Relaxed structures: Ni(111) on YVO4(110) (zircon structure)

The metal film is strained to fit the substrate, and the learned potential PET-MAD placed it. DFT then relaxed the substrate's upper half and the film's two nearest planes, with the rest of the film rigid.

The substrate's slab alone (48 O, 12 V and 12 Y atoms), relaxed in r2SCAN+rVV10:
72
Lattice="3.321 5.3203 0 -14.4454 5.3203 0 0 0 28.0249" pbc="T T F"
O -2.943 1.452 5.5
O -5.583 3.871 5.501
O 0.339 3.871 5.501
O -11.466 6.772 5.5
O -5.544 6.772 5.5
O -8.185 9.192 5.501
V -11.487 5.322 6.372
V -5.565 5.322 6.372
V 0.357 5.322 6.372
Y -7.224 2.661 6.578
Y -1.302 2.661 6.578
Y -9.826 7.981 6.578
O -12.914 4.96 7.323
O -6.992 4.96 7.323
O -1.069 4.96 7.323
O -10.063 5.684 7.325
O -4.141 5.684 7.325
O 1.782 5.684 7.325
O -5.649 2.24 8.087
O 0.273 2.24 8.087
O -2.879 3.082 8.085
O -8.25 7.56 8.087
O -11.402 8.402 8.085
O -5.48 8.402 8.085
Y -0.002 0 8.95
Y -8.525 5.321 8.95
Y -2.603 5.321 8.95
V -4.263 2.66 9
V 1.659 2.66 9
V -6.864 7.981 9
O -10.393 4.075 9.915
O -4.471 4.075 9.915
O 1.451 4.075 9.915
O -12.576 6.565 9.915
O -6.654 6.565 9.915
O -0.731 6.565 9.915
O -1.091 1.245 10.573
O -7.432 4.075 10.573
O -1.51 4.075 10.573
O -9.614 6.565 10.573
O -3.692 6.565 10.573
O -10.033 9.396 10.573
V -7.224 2.66 11.488
V -1.302 2.66 11.488
Y -11.487 5.32 11.537
Y -5.565 5.32 11.537
Y 0.357 5.32 11.537
V -9.825 7.98 11.488
O -2.688 2.24 12.401
O -5.84 3.082 12.403
O 0.082 3.082 12.403
O -11.211 7.56 12.401
O -5.289 7.56 12.401
O -8.441 8.402 12.403
O -9.954 4.96 13.165
O -4.032 4.96 13.165
O 1.89 4.96 13.165
O -13.027 5.684 13.157
O -7.105 5.684 13.157
O -1.183 5.684 13.157
Y -4.263 2.661 13.909
Y 1.659 2.661 13.909
Y -6.865 7.981 13.909
V -0.003 0.001 14.114
V -8.526 5.322 14.114
V -2.604 5.322 14.114
O 0.021 1.45 14.987
O -8.543 3.872 14.984
O -2.621 3.872 14.984
O -8.502 6.77 14.987
O -2.58 6.77 14.987
O -11.144 9.192 14.984

The strained film alone (72 Ni atoms), relaxed in r2SCAN+rVV10:
72
Lattice="3.321 5.3203 0 -14.4454 5.3203 0 0 0 28.0249" pbc="T T F"
Ni -0.081 0.339 17.223
Ni -1.935 2.112 17.223
Ni 0.408 2.703 17.223
Ni -6.132 3.295 17.223
Ni -3.789 3.886 17.223
Ni -10.329 4.477 17.223
Ni -1.446 4.477 17.223
Ni -7.986 5.068 17.223
Ni 0.897 5.068 17.223
Ni -5.643 5.659 17.223
Ni -12.183 6.25 17.223
Ni -3.3 6.25 17.223
Ni -9.84 6.842 17.223
Ni -0.957 6.842 17.223
Ni -7.497 7.433 17.223
Ni -5.154 8.024 17.223
Ni -11.694 8.615 17.223
Ni -9.351 9.206 17.223
Ni -1.447 0.767 19.195
Ni -3.301 2.54 19.195
Ni -0.958 3.132 19.195
Ni -7.498 3.723 19.195
Ni 1.385 3.723 19.195
Ni -5.155 4.314 19.195
Ni -11.695 4.905 19.195
Ni -2.812 4.905 19.195
Ni -9.352 5.496 19.195
Ni -0.469 5.496 19.195
Ni -7.009 6.087 19.195
Ni -13.549 6.678 19.195
Ni -4.666 6.678 19.195
Ni -11.206 7.27 19.195
Ni -2.323 7.27 19.195
Ni -8.863 7.861 19.195
Ni -6.52 8.452 19.195
Ni -10.717 9.634 19.195
Ni -2.813 1.193 21.176
Ni -0.47 1.785 21.176
Ni -4.667 2.967 21.176
Ni -2.324 3.558 21.176
Ni -8.864 4.149 21.176
Ni 0.019 4.149 21.176
Ni -6.521 4.74 21.176
Ni 2.362 4.74 21.176
Ni -13.061 5.332 21.176
Ni -4.178 5.332 21.176
Ni -10.718 5.923 21.176
Ni -1.835 5.923 21.176
Ni -8.375 6.514 21.176
Ni -6.032 7.105 21.176
Ni -12.572 7.696 21.176
Ni -3.689 7.696 21.176
Ni -10.229 8.287 21.176
Ni -7.886 8.878 21.176
Ni -0.015 0.405 23.178
Ni -4.212 1.588 23.178
Ni -1.869 2.179 23.178
Ni 0.474 2.77 23.178
Ni -6.066 3.361 23.178
Ni -3.723 3.952 23.178
Ni -10.263 4.543 23.178
Ni -1.38 4.543 23.178
Ni -7.92 5.135 23.178
Ni 0.963 5.135 23.178
Ni -5.577 5.726 23.178
Ni -12.117 6.317 23.178
Ni -3.234 6.317 23.178
Ni -9.774 6.908 23.178
Ni -7.431 7.499 23.178
Ni -5.088 8.09 23.178
Ni -11.628 8.681 23.178
Ni -9.285 9.273 23.178
